Relaxed structures from a DFT study of an interstitial O2 molecule in amorphous In-Ga oxide (In:Ga = 3:1)

They can include metastable forms and reference structures, such as a clean host or a free molecule. Learned potentials proposed many of the starting structures, and made any amorphous part.

A periodic cell (Ga18In54O110, charge -2), relaxed in HSE06:
182
Lattice="13.2457 0 0 0 13.2457 0 0 0 13.2457" pbc="T T T"
O 10.059 4.921 0.081
In 3.686 8.215 0.103
O 1.851 11.394 0.205
In 13.043 11.37 0.236
O 6.575 1.131 0.348
O 3.518 0.226 0.443
Ga 7.205 8.354 0.43
In 12.098 4.985 0.552
In 12.91 1.703 0.691
O 11.452 10.022 0.725
O 3.464 6.134 0.929
O 6.501 3.702 1.001
In 8.139 5.08 1.049
O 11.893 13.137 1.085
O 3.641 3.254 1.174
In 9.76 0.386 1.291
O 9.074 2.41 1.459
O 0.979 5.13 1.463
In 5.317 13.115 1.628
In 12.227 8.212 1.696
In 9.352 10.124 1.781
O 1.049 8.46 1.899
O 8.591 12.063 1.885
In 2.153 12.56 1.906
O 1.182 1.194 2.019
Ga 7.264 2.285 2.011
O 12.221 3.337 1.974
In 4.808 4.875 2.079
O 3.936 8.763 2.052
O 7.412 9.023 2.098
O 11.759 6.234 2.238
O 6.621 5.944 2.362
O 0.312 11.495 2.438
In 2.064 6.773 2.545
O 10.307 8.434 2.746
In 2.869 2.264 2.781
O 9.366 4.907 2.921
O 5.67 11.507 2.938
O 6.685 0.827 3.028
O 3.679 0.401 3.107
Ga 0.206 4.373 3.139
Ga 4.487 10.138 3.067
In 10.415 3.004 3.222
O 10.472 0.873 3.297
In 12.018 12.629 3.276
Ga 10.276 6.526 3.352
O 2.924 11.129 3.425
O 10.66 11.055 3.498
In 1.139 9.891 3.596
O 7.2 3.246 3.713
O 4.397 3.411 3.739
O 3.613 5.932 3.652
In 7.524 12.173 3.722
O 1.611 3.338 3.996
O 0.781 5.915 4.017
In 6.999 8.397 3.966
O 12.619 8.701 3.978
In 7.51 5.241 4.167
O 8.656 7.111 4.266
Ga 10.984 9.454 4.28
O 12.324 3.54 4.412
O 5.082 9.266 4.635
O 7.818 10.25 4.57
In 5.703 2.166 4.763
O 2.111 8.489 4.937
O 12.55 0.378 5.03
O 6.081 6.715 5.007
In 3.451 12.619 4.978
O 11.057 6.255 5.126
In 3.975 7.431 5.08
O 9.863 2.899 5.301
In 3.081 4.362 5.263
O 5.38 0.161 5.394
In 0.475 2.129 5.407
In 13.16 7.074 5.418
O 0.774 11.075 5.37
O 8.535 12.759 5.622
O 2.149 0.814 5.741
O 10.198 9.154 5.882
In 10.524 0.884 5.954
In 11.514 4.283 6.104
In 9.425 7.145 6.249
O 8.034 5.351 6.269
O 2.892 6.099 6.347
O 4.332 3.07 6.42
In 8.678 10.608 6.38
O 3.454 11.128 6.523
O 6.837 2.351 6.593
In 1.606 9.626 6.674
In 0.187 12.504 6.733
In 6.856 0.118 6.795
O 1.603 3.403 6.794
Ga 6.491 6.642 6.85
O 13.05 8.561 6.789
In 5.143 9.951 6.804
O 12.13 2.261 6.878
In 8.648 3.406 7.007
O 4.9 7.946 7.036
O 12.967 5.592 7.065
O 11.321 12.431 7.076
O 7.715 7.986 7.287
O 6.731 11.133 7.307
In 2.841 1.864 7.664
Ga 5.777 3.574 7.721
O 9.488 1.545 7.755
O 5.485 5.421 7.775
O 10.42 4.333 7.858
Ga 1.014 4.62 8.059
O 1.268 0.316 8.2
In 3.679 6.614 8.23
O 10.26 7.356 8.181
O 1.135 10.992 8.188
O 2.314 8.388 8.347
In 11.775 8.774 8.315
O 9.392 10.394 8.293
O 4.157 0.383 8.384
In 2.992 11.967 8.538
Ga 10.655 11.691 8.617
O 6.882 0.147 8.797
In 11.285 2.442 8.798
O 7.532 3.745 8.772
O 4.833 2.774 9.042
In 11.514 5.759 9.014
O 4.55 10.421 9.013
O 2.448 5.184 9.094
In 8.57 8.283 9.244
O 12.906 4.188 9.302
O 11.93 10.544 9.281
In 6.439 11.404 9.535
In 8.518 1.087 9.71
O 2.027 2.449 9.703
O 12.6 7.395 9.682
O 2.079 8.905 9.686
O 10.22 13.042 9.766
Ga 5.198 1.09 9.869
O 4.594 7.473 9.959
Ga 8.476 4.552 10.137
O 9.678 2.742 10.233
O 7.806 6.469 10.186
Ga 3.891 9.129 10.199
In 0.55 10.752 10.223
In 0.961 0.651 10.298
O 12.416 1.65 10.282
In 3.56 3.841 10.35
O 7.412 9.68 10.274
O 10.176 5.319 10.53
O 2.187 12.11 10.557
O 5.089 12.643 10.787
O 6.843 1.434 10.962
O 9.931 8.556 10.959
In 0.298 3.421 11.147
In 6.012 6.567 11.177
O 7.771 12.143 11.195
O 5.176 4.731 11.416
Ga 10.97 12.85 11.438
O 4.389 2.068 11.465
In 0.228 7.466 11.516
Ga 8.557 10.502 11.537
O 12.767 12.365 11.534
O 13.076 9.582 11.773
O 10.322 11.089 11.754
O 8.014 4.009 11.907
O 3.717 9.744 11.887
O 2.256 4.012 12.028
In 9.821 6.701 12.009
O 0.079 5.433 12.142
Ga 11.192 9.429 12.102
In 6.182 3.004 12.248
Ga 6.488 13.072 12.162
O 1.04 1.566 12.307
In 9.914 2.989 12.306
In 3.618 11.812 12.254
O 2.069 7.232 12.372
O 10.016 0.816 12.491
O 12.001 3.095 12.63
O 11.63 7.598 12.846
O 5.695 7.862 12.773
In 2.94 2.081 12.9
Ga 1.986 5.482 13.094
O 8.457 9.639 13.136
O 8.156 6.841 13.212
O 5.563 11.822 13.232
